Relaxed structures: GeI2

In GeI2, a fraction x of the I atoms was replaced by Br. Every composition used one cell of 12 atoms with 8 of these sites, and the atoms and the lattice relaxed.

GeI2 (P-3m1), relaxed in LDA (CP2K):
{"group": "P-3m1", "cell": {"a": 4.17, "c": 6.672}, "sites": [["Ge", "1a", 0, 0, 0], ["I", "2d", "1/3", "2/3", 0.7398]]}

Ge4I5Br3 (Cm), relaxed in rVV10 (our DFT code):
{"group": "Cm", "cell": {"a": 14.537, "b": 8.437, "c": 6.697, "beta": 91.56}, "sites": [["Br", "2a", 0.1627, 0.5, 0.7634], ["Br", "2a", 0.163, 0, 0.7555], ["Br", "2a", 0.3345, 0, 0.2314], ["Ge", "2a", 0.0004, 0.5, 0.9992], ["Ge", "2a", 0.0024, 0, 0.9982], ["Ge", "4b", 0.2484, 0.2465, 0.9952], ["I", "2a", 0.335, 0.5, 0.2609], ["I", "4b", 0.0879, 0.2477, 0.2749], ["I", "4b", 0.4148, 0.2468, 0.7256]]}

Ge4I3Br5 (Cm), relaxed in rVV10 (our DFT code):
{"group": "Cm", "cell": {"a": 14.334, "b": 8.325, "c": 6.556, "beta": 91.79}, "sites": [["Br", "2a", 0.1644, 0.5, 0.7448], ["Br", "4b", 0.087, 0.2561, 0.242], ["Br", "4b", 0.4141, 0.2553, 0.7558], ["Ge", "2a", 0.0032, 0.5, 0.9978], ["Ge", "2a", 0.4992, 0.5, 0.9962], ["Ge", "4b", 0.2491, 0.2541, 0.9968], ["I", "2a", 0.1603, 0, 0.7137], ["I", "2a", 0.3344, 0.5, 0.2842], ["I", "2a", 0.338, 0, 0.2742]]}

Ge4I3Br5 (Cm), relaxed in LDA (CP2K):
{"group": "Cm", "cell": {"a": 13.898, "b": 8.063, "c": 6.393, "beta": 91.84}, "sites": [["Br", "2a", 0.1646, 0.5, 0.7445], ["Br", "4b", 0.0871, 0.2548, 0.2418], ["Br", "4b", 0.4137, 0.2545, 0.7556], ["Ge", "2a", 0.0023, 0.5, 0.9953], ["Ge", "2a", 0.4995, 0.5, 0.0004], ["Ge", "4b", 0.2492, 0.2533, 0.9962], ["I", "2a", 0.1605, 0, 0.7143], ["I", "2a", 0.3349, 0.5, 0.2844], ["I", "2a", 0.3382, 0, 0.2738]]}

Ge2IBr3 (P-3m1), relaxed in rVV10 (our DFT code):
{"group": "P-3m1", "cell": {"a": 8.232, "c": 6.487}, "sites": [["Br", "6i", 0.1663, 0.3326, 0.2489], ["Ge", "1a", 0, 0, 0], ["Ge", "3e", 0, 0.5, 0], ["I", "2d", "1/3", "2/3", 0.7096]]}

GeBr2 (P-3m1), relaxed in rVV10 (our DFT code):
{"group": "P-3m1", "cell": {"a": 4.063, "c": 6.259}, "sites": [["Br", "2d", "1/3", "2/3", 0.7377], ["Ge", "1a", 0, 0, 0]]}

GeBr2 (P-3m1), relaxed in LDA (CP2K):
{"group": "P-3m1", "cell": {"a": 3.936, "c": 6.074}, "sites": [["Br", "2d", "1/3", "2/3", 0.7358], ["Ge", "1a", 0, 0, 0]]}
